Relaxed structures: Fm-3m KBr(100) on Pnma Ba3GeO(010)

5 cells of KBr(100) on 2 of Ba3GeO(010), with [031] along [101]; the film is strained by +3.7% and +2.6% in the plane and −0.5% along its normal. The learned potential PET-MAD placed the film on the substrate, for up to three pairs of terminations. DFT then relaxed up to 6 Å on each side of the interface, with the rest of the substrate held and the rest of the film rigid, and the same atoms of each slab alone.

The interface (60 Ba, 30 Br, 20 Ge, 30 K and 20 O atoms), relaxed in r2SCAN+rVV10:
160
Lattice="7.5074 7.5859 0 -7.5074 7.5859 0 0 0 60.48" pbc="T T F"
O -3.362 3.684 7.868
Ba -2.309 9.255 7.93
Ba 5.199 9.255 7.93
O -3.362 11.27 7.868
Ba -1.814 5.381 8.038
Ba -1.814 12.967 8.038
Ba 2.91 3.92 10.008
Ba 2.91 11.506 10.008
Ge -0.3 3.423 10.166
Ba -6.844 7.733 10.189
Ba 0.664 7.733 10.189
Ge -0.3 11.009 10.166
Ge -3.646 7.307 10.265
Ge 3.862 7.307 10.265
Ba -1.664 5.399 12.396
Ba -2.174 9.232 12.421
Ba 5.333 9.232 12.421
Ba -1.664 12.985 12.396
O 3.684 3.782 12.845
O -7.45 7.572 12.75
O 0.057 7.572 12.75
O 3.684 11.368 12.845
Ba 1.61 2.164 13.241
Ba -5.364 5.957 13.241
Ba 2.143 5.957 13.241
Ba 1.61 9.75 13.241
Ba -3.212 3.687 15.513
Ge 0.071 4.029 15.513
Ba -0.542 7.48 15.513
Ba 6.965 7.48 15.513
Ge -3.825 7.822 15.513
Ge 3.682 7.822 15.513
Ba -3.212 11.273 15.513
Ge 0.071 11.615 15.513
Ba 1.61 2.164 17.786
Ba -5.364 5.957 17.786
Ba 2.143 5.957 17.786
Ba 1.61 9.75 17.786
O 0 0 18.189
O -3.754 3.793 18.189
O 3.754 3.793 18.189
O 0 7.586 18.189
Ba -1.611 5.422 18.591
Ba -2.143 9.215 18.591
Ba 5.364 9.215 18.591
Ba -1.611 13.008 18.591
Ge -0.071 3.557 20.864
Ba 3.212 3.899 20.864
Ge -3.683 7.35 20.864
Ge 3.825 7.35 20.864
Ba -6.965 7.692 20.864
Ba 0.542 7.692 20.864
Ge -0.071 11.143 20.864
Ba 3.212 11.485 20.864
Ba -1.611 5.422 23.136
Ba -2.143 9.215 23.136
Ba 5.364 9.215 23.136
Ba -1.611 13.008 23.136
O 0 0 23.539
O -3.754 3.793 23.539
O 3.754 3.793 23.539
O 0 7.586 23.539
Ba 1.61 2.164 23.942
Ba -5.364 5.957 23.942
Ba 2.143 5.957 23.942
Ba 1.61 9.75 23.942
Ba -3.212 3.687 26.214
Ge 0.071 4.029 26.214
Ba -0.542 7.48 26.214
Ba 6.965 7.48 26.214
Ge -3.825 7.822 26.214
Ge 3.682 7.822 26.214
Ba -3.212 11.273 26.214
Ge 0.071 11.615 26.214
Ba 1.61 2.164 28.487
Ba -5.364 5.957 28.487
Ba 2.143 5.957 28.487
Ba 1.61 9.75 28.487
O 3.693 3.797 28.889
O 3.711 11.396 28.914
O -7.457 7.572 28.971
O 0.051 7.611 28.991
Ba -1.646 5.445 29.325
Ba -2.165 9.283 29.34
Ba 5.369 9.262 29.279
Ba -1.656 13.016 29.289
Ge 3.846 7.334 31.383
Ge -3.66 7.352 31.502
Ba 0.663 7.791 31.523
Ge -0.325 3.408 31.583
Ba 2.873 3.978 31.648
Ba -6.9 7.698 31.566
Ge -0.185 11.116 31.588
Ba 3.092 11.546 31.646
Ba -1.909 12.967 33.596
Ba -1.719 5.467 33.707
Ba 4.99 9.225 33.828
Ba -2.338 9.34 33.84
O -3.671 11.286 34.011
O -3.403 3.87 34.16
K 1.723 2.411 34.971
K 1.803 12.369 35.092
Br 7.352 7.48 35.488
Br 0.381 4.935 36.446
Br -3.066 7.175 36.365
Br -1.011 11.14 36.438
K 3.638 5.243 36.514
K 0.121 8.142 36.648
Br 3.23 8.604 36.562
K -2.817 3.917 36.868
K -0.03 0.184 39.316
Br 1.714 12.372 39.396
Br -4.633 9.569 39.508
Br 4.412 6.198 39.595
K -3.13 6.665 39.622
K -1.477 10.939 39.611
Br -1.593 3.186 39.674
K 1.261 4.803 39.663
Br -0.057 7.899 39.728
K 2.991 9.248 39.696
Br -0.048 0.285 42.855
K -1.55 3.32 42.855
Br 1.453 4.837 42.855
Br -3.051 6.354 42.855
K 4.456 6.354 42.855
K -0.048 7.871 42.855
K -4.553 9.388 42.855
Br 2.955 9.388 42.855
Br -1.55 10.906 42.855
K 1.453 12.423 42.855
K -0.048 0.285 46.11
Br -1.55 3.32 46.11
K 1.453 4.837 46.11
K -3.051 6.354 46.11
Br 4.456 6.354 46.11
Br -0.048 7.871 46.11
Br -4.553 9.388 46.11
K 2.955 9.388 46.11
K -1.55 10.906 46.11
Br 1.453 12.423 46.11
Br -0.054 0.284 49.363
K -1.538 3.328 49.377
Br 1.448 4.836 49.363
Br -3.057 6.353 49.363
K 4.468 6.363 49.377
K -0.036 7.88 49.377
K -4.54 9.397 49.377
Br 2.949 9.387 49.363
Br -1.555 10.905 49.363
K 1.465 12.431 49.377
K -0.047 0.286 52.606
Br -1.549 3.319 52.629
K 1.454 4.837 52.606
K -3.05 6.354 52.606
Br 4.457 6.353 52.629
Br -0.048 7.87 52.629
Br -4.552 9.387 52.629
K 2.956 9.389 52.606
K -1.549 10.906 52.606
Br 1.454 12.422 52.629

The strained slab of Fm-3m KBr(100) alone (30 Br and 30 K atoms), relaxed in r2SCAN+rVV10:
60
Lattice="7.5074 7.5859 0 -7.5074 7.5859 0 0 0 30.24" pbc="T T F"
Br -0.049 0.305 6.968
K -1.543 3.339 7.01
Br 1.457 4.858 6.977
Br -3.044 6.39 6.978
K 4.466 6.373 7.008
K -0.036 7.882 7.006
K -4.543 9.389 7.007
Br 2.965 9.413 6.976
Br -1.546 10.923 6.978
K 1.449 12.432 7.006
K -0.038 0.299 10.222
Br -1.537 3.338 10.246
K 1.466 4.859 10.228
K -3.042 6.368 10.228
Br 4.466 6.379 10.244
Br -0.039 7.889 10.245
Br -4.542 9.402 10.245
K 2.97 9.407 10.227
K -1.54 10.915 10.226
Br 1.462 12.438 10.243
Br -0.039 0.298 13.498
K -1.541 3.333 13.498
Br 1.462 4.85 13.498
Br -3.042 6.367 13.498
K 4.465 6.367 13.498
K -0.039 7.884 13.498
K -4.544 9.402 13.498
Br 2.964 9.402 13.498
Br -1.541 10.919 13.498
K 1.462 12.436 13.498
K -0.039 0.298 16.753
Br -1.541 3.333 16.753
K 1.462 4.85 16.753
K -3.042 6.367 16.753
Br 4.465 6.367 16.753
Br -0.039 7.884 16.753
Br -4.544 9.402 16.753
K 2.964 9.402 16.753
K -1.541 10.919 16.753
Br 1.462 12.436 16.753
Br -0.045 0.298 20.005
K -1.529 3.342 20.02
Br 1.457 4.849 20.005
Br -3.048 6.366 20.005
K 4.477 6.376 20.02
K -0.027 7.893 20.02
K -4.532 9.41 20.02
Br 2.958 9.401 20.005
Br -1.546 10.918 20.005
K 1.474 12.445 20.02
K -0.038 0.299 23.249
K 1.463 4.85 23.249
K -3.041 6.368 23.249
K 2.965 9.402 23.249
K -1.54 10.919 23.249
Br -1.54 3.332 23.272
Br 4.466 6.366 23.272
Br -0.039 7.883 23.272
Br -4.543 9.401 23.272
Br 1.463 12.435 23.272
